HfZrCdC (Amm2)

This crystal was built from Zr2ZnC (Cmcm; itself a constructed crystal) by replacing Zn by Cd, then making a 1 + 1 superlattice of Zr and Hf (001) planes (on the ordered crystal's own axes).

How was it computed?
VASP relaxed the cell in r2SCAN, with PBE PAW potentials (C, Zr_sv, Cd, Hf_pv), a 520 eV cutoff, Gaussian smearing of 0.1 eV. That geometry also served for SOGGA (VASP). A copy was also relaxed with PBEsol (Quantum ESPRESSO) and the machine-learned potential PET-OMat-S.

Computing times, on virtual CPUs of a shared Intel Xeon server
Method | k-points | One run
r2SCAN (VASP) | 11×8×11 | not given
r2SCAN (GPAW) | 11×8×11 | 20 min on 8 CPUs
PBEsol (Quantum ESPRESSO) | 11×8×11 | not given
SOGGA (VASP) | 11×8×11 | not given
PET-OMat-S | n/a | under 1 s on 1 CPU
One run is the wall time to compute the 8-atom cell from scratch, at fixed geometry with those k-points, plus any analysis of its bands, orbitals and charges, which differs between methods.

The formation energy's elemental references include diamond-cubic C. SOGGA is a GGA for solids, which keeps the gradient expansion to second order. The density of states is a broadened average over interpolated bands, and can be 20% or more from the value at the Fermi level itself.

Where are the atoms?
The crystal is orthorhombic (Amm2). Its primitive cell in extended XYZ format, in Å:
8
Lattice="-0.59 3.239 0 0 0 4.6402 8.6663 3.2518 0" pbc="T T T"
C 3.277 2.27 3.48
C 4.788 4.219 1.16
Cd 7.597 4.73 3.48
Cd 0.498 1.764 1.16
Hf 1.507 3.621 3.48
Hf 4.558 4.177 3.48
Zr 6.583 2.872 1.16
Zr 3.498 2.31 1.16

What does the calculation predict?
Method | Formation energy (eV/atom) | Volume per atom (Å³) | Bulk modulus (GPa) | Density of states within 0.4 eV of E_F (states/eV per atom)
r2SCAN | −0.702 | 17.39 | n/a | 0.37
PBEsol | −0.648 | 16.93 | n/a | 0.42
PET-OMat-S | −0.604 | 17.48 | 112 | n/a
SOGGA | n/a | n/a | n/a | 0.42

It has no band gap in r2SCAN, and the states at the Fermi level are mainly Hf d and Zr d.

What is known of its stability?
At 0 K, PET-OMat-S finds no imaginary vibration in a supercell of 64 atoms.